Relaxed structures from a DFT study of Cr on W's site at the 1/2⟨111⟩ screw dislocation in W (Im-3m)

They can include metastable forms and reference structures, such as a clean host or a free molecule. Learned potentials proposed many of the starting structures, and made any amorphous part.

The defect in the dipole's cell (CrW692), relaxed in PBEsol with the first 510 atoms held:
693
Lattice="27.0911 -24.573 1.3645 27.0911 24.573 -1.3645 0 0 8.1959" pbc="T T T"
W 27.739 21.22 -1.048
W 14.846 12.286 -0.56
W 38.057 12.286 -0.622
W 18.725 10.058 -0.394
W 34.188 10.056 -0.444
W 18.725 14.513 -0.394
W 34.188 14.516 -0.444
W 18.73 5.598 -0.292
W 22.596 7.825 -0.271
W 30.321 7.82 -0.297
W 26.46 10.053 -0.285
W 22.595 12.285 -0.315
W 30.324 12.285 -0.341
W 26.46 14.517 -0.285
W 22.596 16.746 -0.27
W 30.321 16.75 -0.297
W 30.312 3.35 -0.165
W 26.457 5.587 -0.202
W 26.457 18.983 -0.201
W 30.312 21.222 -0.164
W 18.73 1.13 -0.056
W 9.648 3.382 -0.082
W 22.593 3.359 -0.137
W 44.512 5.593 -0.102
W 26.447 1.117 -0.048
W 26.448 23.455 -0.047
W 40.648 3.377 0.072
W 9.663 7.834 0.073
W 18.719 -3.354 0.215
W 34.16 -3.37 0.227
W 14.889 -1.138 0.218
W 38.027 -1.144 0.23
W 40.638 7.83 0.151
W 47.11 -3.366 0.29
W 13.558 5.616 0.33
W 13.552 10.061 0.293
W 4.501 -1.111 0.377
W 43.255 -1.134 0.372
W 50.966 -1.122 0.412
W 36.764 5.599 0.416
W 36.767 10.057 0.356
W 36.767 14.515 0.355
W 14.84 -5.6 0.491
W 8.349 1.134 0.536
W 47.103 1.11 0.531
W 17.436 7.83 0.506
W 32.897 7.823 0.546
W 17.432 12.285 0.46
W 32.9 12.285 0.502
W 32.897 16.749 0.546
W 38.052 -10.062 0.614
W 38.046 -5.617 0.577
W 21.306 10.056 0.584
W 29.036 10.053 0.603
W 25.172 12.285 0.616
W 21.306 14.514 0.584
W 29.035 14.518 0.603
W 13.577 1.143 0.677
W 36.715 1.137 0.689
W 17.444 3.369 0.681
W 32.885 3.353 0.693
W 21.307 5.595 0.679
W 29.031 5.586 0.688
W 25.172 7.822 0.658
W 25.172 16.748 0.659
W 21.307 18.976 0.68
W 29.031 18.985 0.689
W 10.966 -7.831 0.756
W 41.941 -7.835 0.835
W 10.956 -3.378 0.835
W 25.167 3.355 0.781
W 43.236 3.365 0.773
W 25.166 21.217 0.783
W 21.302 1.125 0.865
W 29.02 1.113 0.852
W 8.365 5.604 0.854
W 43.219 7.826 0.924
W 7.092 -5.594 1.009
W 41.956 -3.383 0.989
W 17.446 -1.116 1.026
W 25.157 -1.118 0.955
W 32.874 -1.131 0.963
W 45.821 -5.601 1.074
W 39.346 1.143 1.141
W 12.257 3.415 1.137
W 39.347 5.603 1.138
W 12.257 7.837 1.137
W 39.348 10.059 1.138
W 49.684 -3.36 1.23
W 7.067 -1.116 1.246
W 17.422 -5.593 1.263
W 36.739 -3.383 1.285
W 45.821 -1.131 1.311
W 16.141 10.059 1.327
W 35.477 12.286 1.317
W 16.141 14.512 1.328
W 36.754 -7.834 1.438
W 13.556 -3.378 1.437
W 3.211 1.126 1.408
W 49.675 1.114 1.422
W 16.149 5.603 1.419
W 35.477 7.826 1.351
W 35.476 16.746 1.351
W 13.547 -12.287 1.528
W 13.547 -7.831 1.515
W 35.459 3.365 1.501
W 20.017 7.828 1.501
W 23.884 10.054 1.53
W 31.611 10.053 1.461
W 20.015 12.285 1.454
W 27.748 12.285 1.518
W 23.884 14.516 1.531
W 31.611 14.518 1.461
W 20.017 16.743 1.502
W 10.935 1.141 1.594
W 41.98 1.137 1.584
W 7.069 3.37 1.591
W 45.81 3.354 1.582
W 23.882 5.591 1.617
W 31.605 5.588 1.551
W 27.747 7.82 1.56
W 27.747 16.75 1.561
W 23.882 18.98 1.618
W 31.605 18.983 1.552
W 40.643 -10.062 1.658
W 40.648 -5.617 1.696
W 16.163 1.133 1.737
W 31.592 1.111 1.744
W 20.019 3.365 1.655
W 27.739 3.351 1.683
W 27.739 21.22 1.684
W 9.673 -5.6 1.781
W 23.876 1.121 1.778
W 27.728 -23.452 1.859
W 44.527 -7.831 1.871
W 20.012 -1.111 1.896
W 27.729 -1.121 1.861
W 35.441 -1.134 1.903
W 10.956 5.617 1.943
W 41.931 5.599 1.859
W 41.928 10.058 1.919
W 44.535 -3.37 2.048
W 40.669 -1.142 2.046
W 5.793 -3.355 2.058
W 16.145 -3.365 2.138
W 9.624 -1.138 2.056
W 38.057 7.83 2.124
W 38.057 12.286 2.11
W 35.455 -5.603 2.22
W 1.929 -1.114 2.218
W 48.393 -1.127 2.232
W 38.048 3.378 2.202
W 14.85 7.834 2.201
W 14.846 12.286 2.172
W 16.128 -7.826 2.288
W 5.783 1.13 2.329
W 52.247 1.117 2.321
W 18.725 10.058 2.338
W 34.188 10.056 2.288
W 18.725 14.513 2.338
W 34.188 14.516 2.288
W 44.537 1.116 2.394
W 14.865 3.382 2.354
W 18.73 5.598 2.44
W 34.182 5.592 2.377
W 30.321 7.82 2.435
W 26.46 10.053 2.447
W 22.595 12.285 2.417
W 30.324 12.285 2.391
W 26.46 14.517 2.447
W 30.321 16.75 2.435
W 39.348 -12.287 2.501
W 12.256 -10.059 2.502
W 39.347 -7.838 2.502
W 12.257 -5.603 2.502
W 39.347 -3.416 2.502
W 12.258 -1.144 2.499
W 26.457 5.587 2.53
W 22.596 7.825 2.461
W 22.596 16.746 2.462
W 26.457 18.983 2.531
W 34.158 1.115 2.613
W 9.648 3.382 2.65
W 22.593 3.359 2.595
W 30.312 3.35 2.567
W 44.512 5.593 2.63
W 30.312 21.222 2.568
W 18.73 1.13 2.676
W 26.447 1.117 2.684
W 26.448 23.455 2.685
W 43.239 -5.604 2.786
W 22.584 -1.114 2.787
W 30.302 -1.126 2.774
W 40.648 3.377 2.804
W 9.663 7.834 2.805
W 8.368 -3.366 2.867
W 18.719 -3.354 2.947
W 40.638 7.83 2.883
W 34.16 -3.37 2.959
W 47.11 -3.366 3.022
W 14.889 -1.138 2.95
W 38.027 -1.144 2.962
W 13.552 10.061 3.025
W 4.501 -1.111 3.109
W 43.255 -1.134 3.104
W 50.966 -1.122 3.144
W 13.558 5.616 3.062
W 36.764 5.599 3.148
W 36.767 10.057 3.088
W 36.767 14.515 3.087
W 14.84 -5.6 3.223
W 17.436 7.83 3.238
W 17.432 12.285 3.192
W 32.9 12.285 3.234
W 38.052 -14.512 3.345
W 14.837 -10.058 3.283
W 38.052 -10.062 3.346
W 38.046 -5.617 3.309
W 8.349 1.134 3.268
W 47.103 1.11 3.263
W 32.897 7.823 3.278
W 21.306 10.056 3.316
W 29.036 10.053 3.335
W 25.172 12.285 3.348
W 21.306 14.514 3.316
W 29.035 14.518 3.335
W 32.897 16.749 3.278
W 13.577 1.143 3.409
W 36.715 1.138 3.421
W 17.444 3.369 3.413
W 32.885 3.353 3.425
W 21.307 5.595 3.411
W 29.031 5.586 3.42
W 25.172 7.822 3.39
W 25.172 16.748 3.391
W 21.307 18.976 3.412
W 29.031 18.985 3.421
W 10.966 -7.831 3.488
W 25.167 3.355 3.513
W 43.236 3.365 3.505
W 25.166 21.217 3.515
W 41.941 -7.835 3.567
W 10.956 -3.378 3.567
W 21.302 1.125 3.597
W 29.02 1.113 3.584
W 8.365 5.604 3.586
W 7.092 -5.594 3.741
W 41.956 -3.383 3.721
W 25.157 -1.118 3.687
W 32.874 -1.131 3.695
W 43.219 7.826 3.656
W 45.821 -5.601 3.806
W 17.446 -1.116 3.758
W 39.346 1.143 3.873
W 12.257 3.415 3.869
W 39.347 5.603 3.87
W 12.257 7.837 3.869
W 39.348 10.059 3.87
W 17.422 -5.593 3.995
W 36.739 -3.383 4.017
W 49.684 -3.36 3.962
W 7.067 -1.116 3.978
W 45.821 -1.131 4.042
W 35.477 12.286 4.049
W 3.211 1.126 4.14
W 35.477 7.826 4.083
W 16.141 10.059 4.059
W 16.141 14.512 4.06
W 35.476 16.746 4.083
W 13.547 -7.831 4.247
W 36.754 -7.834 4.17
W 13.556 -3.378 4.169
W 49.675 1.114 4.154
W 35.459 3.365 4.233
W 16.149 5.603 4.151
W 20.017 7.828 4.233
W 31.611 10.053 4.193
W 20.015 12.285 4.186
W 31.611 14.518 4.193
W 20.017 16.743 4.234
W 13.547 -12.287 4.26
W 10.935 1.141 4.326
W 41.98 1.137 4.316
W 7.069 3.37 4.323
W 45.811 3.354 4.314
W 23.882 5.591 4.349
W 31.605 5.588 4.283
W 27.747 7.82 4.292
W 23.884 10.054 4.262
W 27.748 12.285 4.25
W 23.884 14.516 4.263
W 27.747 16.75 4.293
W 31.605 18.983 4.283
W 40.643 -10.062 4.39
W 40.648 -5.617 4.428
W 20.019 3.365 4.387
W 27.739 3.351 4.415
W 23.882 18.98 4.35
W 27.739 21.22 4.416
W 9.673 -5.6 4.513
W 16.163 1.133 4.469
W 23.876 1.121 4.51
W 31.592 1.111 4.475
W 27.728 -23.452 4.591
W 44.527 -7.831 4.603
W 20.012 -1.111 4.628
W 27.729 -1.121 4.593
W 35.441 -1.134 4.635
W 41.931 5.599 4.591
W 10.956 5.617 4.675
W 41.928 10.058 4.651
W 5.793 -3.355 4.79
W 44.535 -3.37 4.78
W 9.624 -1.138 4.788
W 40.669 -1.142 4.778
W 38.057 12.286 4.842
W 16.145 -3.365 4.87
W 38.048 3.378 4.934
W 14.85 7.834 4.933
W 38.057 7.83 4.856
W 14.846 12.286 4.904
W 16.128 -7.827 5.02
W 35.455 -5.603 4.952
W 1.929 -1.114 4.95
W 48.393 -1.127 4.964
W 34.188 10.056 5.02
W 34.188 14.516 5.02
W 5.783 1.13 5.061
W 44.537 1.116 5.126
W 52.247 1.117 5.053
W 14.865 3.382 5.086
W 34.182 5.592 5.109
W 18.725 10.058 5.07
W 22.595 12.285 5.149
W 30.324 12.285 5.123
W 18.725 14.513 5.07
W 39.348 -12.287 5.233
W 12.256 -10.059 5.234
W 39.347 -7.838 5.234
W 12.257 -5.603 5.234
W 39.347 -3.416 5.234
W 12.258 -1.144 5.231
W 18.73 5.598 5.172
W 22.596 7.825 5.193
W 30.321 7.82 5.167
W 26.46 10.053 5.179
W 26.46 14.517 5.179
W 22.596 16.746 5.194
W 30.321 16.75 5.167
W 34.158 1.115 5.345
W 22.593 3.359 5.327
W 30.312 3.35 5.299
W 26.457 5.587 5.262
W 26.457 18.983 5.263
W 30.312 21.222 5.3
W 18.73 1.13 5.408
W 26.447 1.117 5.416
W 9.648 3.382 5.382
W 44.512 5.593 5.362
W 26.448 23.455 5.417
W 43.239 -5.604 5.518
W 22.584 -1.114 5.519
W 30.302 -1.126 5.506
W 40.648 3.377 5.536
W 9.663 7.834 5.537
W 8.368 -3.366 5.599
W 40.638 7.83 5.615
W 18.719 -3.354 5.679
W 34.16 -3.37 5.691
W 14.889 -1.138 5.682
W 38.027 -1.144 5.694
W 47.11 -3.366 5.754
W 4.501 -1.111 5.841
W 43.255 -1.134 5.836
W 13.558 5.616 5.794
W 13.552 10.061 5.757
W 36.767 10.057 5.819
W 36.767 14.515 5.819
W 50.966 -1.122 5.876
W 36.764 5.599 5.88
W 17.432 12.285 5.924
W 14.837 -10.058 6.015
W 14.84 -5.6 5.955
W 38.046 -5.617 6.041
W 8.349 1.134 6
W 47.103 1.11 5.995
W 17.436 7.83 5.97
W 32.897 7.823 6.01
W 21.306 10.056 6.048
W 32.9 12.285 5.966
W 21.306 14.514 6.048
W 32.897 16.749 6.01
W 38.052 -14.512 6.077
W 38.052 -10.062 6.078
W 13.577 1.143 6.141
W 17.444 3.369 6.145
W 21.307 5.595 6.143
W 25.172 7.822 6.122
W 29.036 10.053 6.067
W 25.172 12.285 6.08
W 29.035 14.518 6.067
W 25.172 16.748 6.123
W 21.307 18.976 6.144
W 10.966 -7.831 6.22
W 36.715 1.138 6.153
W 25.167 3.355 6.245
W 32.885 3.353 6.157
W 43.236 3.365 6.237
W 29.031 5.586 6.152
W 29.031 18.985 6.153
W 25.166 21.217 6.247
W 41.941 -7.835 6.299
W 10.956 -3.378 6.299
W 21.302 1.125 6.329
W 29.02 1.113 6.316
W 8.365 5.604 6.318
W 25.157 -1.118 6.419
W 32.874 -1.131 6.427
W 43.219 7.826 6.388
W 7.092 -5.594 6.473
W 45.821 -5.601 6.538
W 41.956 -3.383 6.453
W 17.446 -1.116 6.49
W 39.346 1.143 6.604
W 12.257 3.415 6.601
W 39.347 5.603 6.602
W 12.257 7.837 6.601
W 39.348 10.059 6.602
W 17.422 -5.593 6.727
W 36.739 -3.383 6.749
W 49.684 -3.36 6.693
W 7.067 -1.116 6.71
W 45.821 -1.131 6.774
W 35.477 7.826 6.815
W 16.141 10.059 6.791
W 35.477 12.286 6.781
W 16.141 14.512 6.792
W 35.476 16.746 6.815
W 36.754 -7.834 6.902
W 13.556 -3.378 6.901
W 3.211 1.126 6.872
W 49.675 1.114 6.886
W 16.149 5.603 6.883
W 31.611 10.053 6.925
W 20.015 12.285 6.918
W 31.611 14.518 6.926
W 13.547 -12.287 6.992
W 13.547 -7.831 6.979
W 41.98 1.137 7.048
W 35.459 3.365 6.965
W 45.81 3.354 7.046
W 31.605 5.588 7.015
W 20.017 7.828 6.965
W 27.747 7.82 7.024
W 23.884 10.054 6.994
W 27.748 12.285 6.982
W 23.884 14.516 6.995
W 20.017 16.743 6.966
W 27.747 16.75 7.025
W 31.605 18.983 7.016
W 40.643 -10.062 7.122
W 10.935 1.141 7.058
W 7.069 3.37 7.055
W 20.019 3.365 7.119
W 27.739 3.351 7.147
W 23.882 5.591 7.081
W 23.882 18.98 7.082
W 9.673 -5.6 7.245
W 40.648 -5.617 7.16
W 16.163 1.133 7.201
W 23.876 1.121 7.242
W 31.592 1.111 7.208
W 27.728 -23.452 7.323
W 44.527 -7.831 7.335
W 27.729 -1.121 7.325
W 41.931 5.599 7.323
W 20.012 -1.111 7.36
W 35.441 -1.134 7.367
W 10.956 5.617 7.407
W 41.928 10.058 7.383
W 5.793 -3.355 7.522
W 44.535 -3.37 7.512
W 9.624 -1.138 7.52
W 40.669 -1.142 7.51
W 16.145 -3.365 7.602
W 38.057 7.83 7.588
W 35.455 -5.603 7.684
W 1.929 -1.114 7.682
W 48.393 -1.127 7.696
W 38.048 3.378 7.666
W 14.85 7.834 7.665
W 16.128 -7.827 7.752
W 5.783 1.13 7.793
W 52.247 1.117 7.785
W 14.865 3.382 7.819
W 34.182 5.592 7.841
W 44.537 1.116 7.858
W 39.348 -12.287 7.966
W 12.256 -10.059 7.966
W 39.347 -7.838 7.966
W 12.257 -5.603 7.966
W 39.347 -3.416 7.966
W 12.258 -1.144 7.963
W 34.158 1.115 8.077
W 43.239 -5.604 8.25
W 30.302 -1.126 8.238
W 8.368 -3.366 8.331
W 22.584 -1.114 8.251
W 14.837 -10.058 8.748
W 38.052 -14.512 8.809
W 4.493 3.367 0.618
W 47.091 5.59 0.723
W 29.011 -3.361 1.044
W 25.148 -18.98 1.108
W 25.148 -5.592 1.109
W 21.293 -3.352 1.072
W 32.873 -18.972 1.198
W 21.286 -16.749 1.204
W 29.004 -16.739 1.179
W 25.151 -14.505 1.198
W 21.289 -12.286 1.249
W 28.994 -12.286 1.23
W 25.151 -10.066 1.199
W 21.286 -7.823 1.204
W 29.004 -7.833 1.18
W 32.873 -5.6 1.199
W 32.875 -14.513 1.301
W 32.875 -10.06 1.301
W 17.418 -14.516 1.351
W 17.418 -10.057 1.35
W 36.757 -12.287 1.467
W 23.866 -21.219 1.955
W 27.721 -18.976 2.021
W 27.721 -5.596 2.022
W 23.866 -3.354 1.956
W 31.584 -3.367 1.984
W 23.861 -16.745 2.079
W 31.583 -16.741 2.137
W 27.705 -14.491 2.117
W 23.885 -12.285 2.129
W 27.705 -10.08 2.118
W 23.861 -7.827 2.08
W 31.584 -7.832 2.138
W 20 -5.59 2.088
W 19.997 -14.517 2.178
W 31.583 -12.286 2.185
W 19.998 -10.055 2.178
W 35.462 -14.513 2.311
W 16.129 -12.286 2.321
W 35.462 -10.06 2.312
W 48.384 3.352 2.439
W 26.438 -21.215 2.856
W 26.438 -3.357 2.858
W 22.575 -18.983 2.95
W 30.295 -18.974 2.959
W 26.433 -16.738 2.98
W 22.578 -14.513 3.035
Cr 26.43 -12.285 3.023
W 22.578 -10.059 3.036
W 26.433 -7.834 2.981
W 22.575 -5.59 2.951
W 30.295 -5.599 2.96
W 18.709 -16.749 3.093
W 34.167 -16.742 3.133
W 30.289 -14.51 3.054
W 18.708 -12.286 3.137
W 30.288 -10.062 3.055
W 18.709 -7.824 3.093
W 34.167 -7.831 3.133
W 34.169 -12.286 3.179
W 4.493 3.366 3.35
W 47.092 5.59 3.455
W 29.01 -21.212 3.775
W 25.148 -18.979 3.839
W 25.148 -5.592 3.84
W 21.293 -3.352 3.804
W 29.01 -3.361 3.776
W 32.873 -18.971 3.93
W 21.286 -16.748 3.935
W 29.005 -16.741 3.908
W 25.158 -14.491 3.915
W 28.981 -12.286 3.945
W 25.158 -10.08 3.916
W 21.286 -7.824 3.936
W 29.005 -7.831 3.909
W 32.873 -5.601 3.931
W 32.875 -14.513 4.032
W 21.287 -12.286 3.979
W 32.875 -10.06 4.033
W 17.418 -14.516 4.083
W 17.418 -10.057 4.082
W 36.757 -12.287 4.199
W 23.866 -21.219 4.687
W 23.866 -3.354 4.688
W 31.584 -3.366 4.716
W 27.721 -18.977 4.753
W 23.862 -16.743 4.808
W 27.712 -14.504 4.833
W 23.87 -12.285 4.846
W 27.712 -10.068 4.833
W 23.862 -7.829 4.809
W 20 -5.59 4.82
W 27.721 -5.595 4.754
W 31.584 -16.741 4.869
W 19.997 -14.517 4.909
W 31.582 -12.286 4.915
W 19.997 -10.055 4.91
W 31.584 -7.831 4.87
W 35.462 -14.512 5.043
W 35.462 -10.061 5.044
W 16.128 -12.286 5.053
W 48.384 3.352 5.171
W 26.437 -21.215 5.588
W 26.438 -3.357 5.59
W 22.575 -18.982 5.682
W 30.295 -18.974 5.691
W 26.432 -16.742 5.71
W 26.432 -12.286 5.732
W 26.432 -7.829 5.711
W 22.576 -5.591 5.683
W 30.295 -5.599 5.692
W 18.709 -16.749 5.825
W 22.574 -14.515 5.766
W 30.292 -14.511 5.785
W 22.574 -10.057 5.766
W 30.292 -10.06 5.785
W 18.709 -7.824 5.825
W 34.167 -16.742 5.865
W 18.707 -12.286 5.869
W 34.168 -12.286 5.91
W 34.167 -7.831 5.865
W 4.493 3.367 6.082
W 47.092 5.591 6.187
W 29.01 -21.212 6.507
W 21.293 -3.352 6.536
W 29.01 -3.361 6.508
W 25.148 -18.98 6.571
W 29.005 -16.741 6.641
W 29.005 -7.831 6.641
W 25.148 -5.592 6.572
W 32.873 -18.971 6.662
W 21.286 -16.749 6.668
W 25.148 -14.51 6.652
W 21.287 -12.286 6.711
W 29.001 -12.286 6.683
W 25.148 -10.061 6.653
W 21.286 -7.823 6.668
W 32.872 -5.601 6.664
W 17.418 -14.516 6.815
W 32.876 -14.513 6.765
W 17.418 -10.057 6.815
W 32.876 -10.06 6.765
W 36.757 -12.287 6.931
W 23.866 -21.219 7.419
W 23.866 -3.354 7.42
W 31.584 -3.367 7.448
W 27.721 -18.977 7.485
W 23.861 -16.745 7.542
W 23.861 -7.827 7.543
W 27.721 -5.595 7.486
W 31.584 -16.741 7.601
W 19.996 -14.517 7.642
W 27.716 -14.509 7.575
W 23.864 -12.286 7.588
W 31.582 -12.286 7.65
W 19.997 -10.055 7.642
W 27.716 -10.062 7.576
W 31.584 -7.831 7.602
W 20 -5.59 7.552
W 35.462 -14.512 7.775
W 16.128 -12.286 7.786
W 35.462 -10.061 7.775
W 48.384 3.352 7.903
W 26.437 -21.215 8.32
W 26.438 -3.357 8.322
W 22.575 -18.983 8.414
W 30.294 -18.973 8.424
W 26.433 -16.742 8.445
W 26.433 -7.829 8.446
W 22.575 -5.589 8.415
W 30.295 -5.6 8.424
W 22.574 -14.515 8.501
W 30.292 -14.512 8.52
W 26.432 -12.286 8.51
W 22.574 -10.057 8.501
W 30.292 -10.06 8.52
W 18.709 -16.749 8.557
W 34.167 -16.742 8.597
W 18.709 -12.286 8.601
W 34.169 -12.286 8.643
W 18.709 -7.824 8.557
W 34.167 -7.831 8.598
W 29.011 -21.212 9.239

The defect in the perfect supercell (CrW215), relaxed in PBEsol with the first 36 atoms held:
216
Lattice="20.6059 0 -0.9107 11.5908 20.0759 0 0 0 8.1959" pbc="T T T"
W 7.727 8.923 0
W 11.591 11.153 0
W 23.182 13.384 0
W 19.318 15.615 0
W 10.303 8.923 0.911
W 6.439 11.153 0.911
W 18.03 13.384 0.911
W 21.894 15.615 0.911
W 9.015 6.692 1.821
W 9.015 11.153 1.821
W 20.606 13.384 1.821
W 20.606 17.845 1.821
W 7.727 8.923 2.732
W 11.591 11.153 2.732
W 23.182 13.384 2.732
W 19.318 15.615 2.732
W 10.303 8.923 3.643
W 6.439 11.153 3.643
W 18.03 13.384 3.643
W 21.894 15.615 3.643
W 9.015 6.692 4.553
W 9.015 11.153 4.553
W 20.606 13.384 4.553
W 20.606 17.845 4.553
W 7.727 8.923 5.464
W 11.591 11.153 5.464
W 23.182 13.384 5.464
W 19.318 15.615 5.464
W 10.303 8.923 6.375
W 6.439 11.153 6.375
W 18.03 13.384 6.375
W 21.894 15.615 6.375
W 9.015 6.692 7.285
W 9.015 11.153 7.285
W 20.606 13.384 7.285
W 20.606 17.845 7.285
W 20.591 0.026 -0.902
W 7.726 0 0
W 15.464 0.006 0
W 3.857 2.231 0
W 11.594 2.231 0
Cr 19.318 2.231 0
W 7.726 4.461 0
W 15.464 4.456 0
W 23.173 4.456 -0.001
W 3.861 6.689 0
W 11.592 6.691 0
W 19.318 6.681 -0.001
W 15.456 8.92 0
W 23.18 8.92 0
W 19.318 11.152 0
W 7.728 13.386 0
W 15.454 13.385 0
W 11.59 15.619 0
W 27.047 15.618 0
W 15.451 17.849 0
W 23.183 17.846 0
W 30.909 17.857 0
W 2.566 0.006 0.91
W 10.304 0 0.91
W 18.045 0.027 0.901
W 6.437 2.231 0.91
W 14.173 2.231 0.91
W 21.865 2.231 0.901
W 18.045 4.437 0.901
W 10.304 4.461 0.91
W 6.438 6.691 0.91
W 14.17 6.689 0.91
W 21.891 6.686 0.909
W 18.031 8.918 0.91
W 14.167 11.153 0.911
W 21.893 11.152 0.91
W 10.303 13.386 0.911
W 25.758 13.385 0.911
W 14.165 15.618 0.911
W 18.029 17.846 0.91
W 25.761 17.849 0.91
W 5.148 0.002 1.821
W 12.882 0.001 1.821
W 20.599 0.014 1.813
W 9.015 2.231 1.821
W 16.757 2.231 1.814
W 20.599 4.449 1.813
W 5.148 4.46 1.821
W 12.882 4.46 1.821
W 16.747 6.684 1.819
W 5.15 8.921 1.821
W 12.88 8.921 1.821
W 20.605 8.919 1.821
W 16.742 11.152 1.821
W 24.469 11.152 1.821
W 12.878 13.385 1.821
W 9.016 15.619 1.821
W 16.741 15.616 1.821
W 24.471 15.616 1.821
W 12.875 17.851 1.821
W 28.338 17.853 1.82
W 7.726 0 2.732
W 15.46 0.004 2.73
W 3.856 2.231 2.73
W 11.593 2.231 2.732
W 19.318 2.231 2.708
W 7.726 4.461 2.732
W 15.46 4.458 2.73
W 23.177 4.458 2.73
W 3.861 6.689 2.732
W 11.592 6.691 2.732
W 19.318 6.686 2.73
W 15.457 8.919 2.732
W 23.18 8.92 2.732
W 19.318 11.152 2.732
W 7.728 13.386 2.732
W 15.454 13.384 2.732
W 11.59 15.618 2.732
W 27.048 15.619 2.732
W 15.452 17.848 2.732
W 23.183 17.847 2.732
W 30.909 17.852 2.73
W 2.571 0.004 3.641
W 10.304 0.001 3.643
W 18.035 0.008 3.639
W 6.436 2.231 3.642
W 14.173 2.231 3.642
W 21.886 2.231 3.638
W 10.304 4.461 3.642
W 18.035 4.454 3.639
W 6.438 6.691 3.642
W 14.169 6.69 3.642
W 21.89 6.686 3.642
W 18.031 8.919 3.642
W 14.167 11.152 3.643
W 21.893 11.151 3.643
W 10.303 13.386 3.642
W 25.758 13.385 3.642
W 14.165 15.617 3.643
W 18.029 17.846 3.642
W 25.76 17.848 3.642
W 5.148 0.002 4.553
W 12.882 0.002 4.553
W 20.602 0.008 4.556
W 9.015 2.231 4.553
W 16.751 2.231 4.556
W 5.149 4.46 4.553
W 12.882 4.46 4.553
W 20.602 4.454 4.555
W 16.746 6.686 4.554
W 5.15 8.921 4.553
W 12.88 8.921 4.553
W 20.605 8.919 4.553
W 16.743 11.152 4.553
W 24.469 11.152 4.553
W 12.878 13.386 4.553
W 9.016 15.618 4.553
W 16.741 15.616 4.553
W 24.471 15.617 4.553
W 12.875 17.851 4.552
W 28.337 17.852 4.553
W 7.726 0.001 5.464
W 15.46 0.004 5.465
W 3.858 2.231 5.464
W 11.595 2.231 5.464
W 19.318 2.231 5.487
W 7.726 4.461 5.463
W 15.46 4.458 5.465
W 23.176 4.458 5.465
W 3.861 6.69 5.464
W 11.592 6.691 5.464
W 19.318 6.685 5.465
W 15.456 8.92 5.464
W 23.179 8.919 5.464
W 19.318 11.151 5.464
W 7.728 13.386 5.464
W 15.454 13.385 5.464
W 11.59 15.618 5.464
W 27.047 15.617 5.464
W 15.452 17.848 5.464
W 23.183 17.847 5.464
W 30.91 17.852 5.465
W 2.57 0.003 6.376
W 10.304 0 6.374
W 18.038 0.013 6.381
W 6.437 2.231 6.374
W 14.175 2.231 6.376
W 21.879 2.231 6.381
W 18.038 4.448 6.381
W 10.304 4.461 6.374
W 6.438 6.691 6.375
W 14.169 6.689 6.375
W 21.89 6.685 6.376
W 18.031 8.919 6.375
W 14.167 11.153 6.375
W 21.893 11.152 6.374
W 10.303 13.386 6.375
W 25.758 13.385 6.375
W 14.164 15.618 6.375
W 18.029 17.847 6.375
W 25.76 17.848 6.375
W 5.148 0.001 7.285
W 12.883 0.002 7.285
W 9.015 2.231 7.285
W 16.772 2.231 7.294
W 20.592 4.436 7.293
W 5.148 4.46 7.285
W 12.883 4.46 7.285
W 16.746 6.686 7.285
W 5.15 8.921 7.285
W 12.88 8.921 7.285
W 20.605 8.918 7.285
W 16.743 11.152 7.285
W 24.469 11.152 7.285
W 12.879 13.386 7.285
W 9.016 15.619 7.285
W 16.741 15.616 7.285
W 24.471 15.616 7.285
W 12.874 17.853 7.287
W 28.337 17.852 7.286
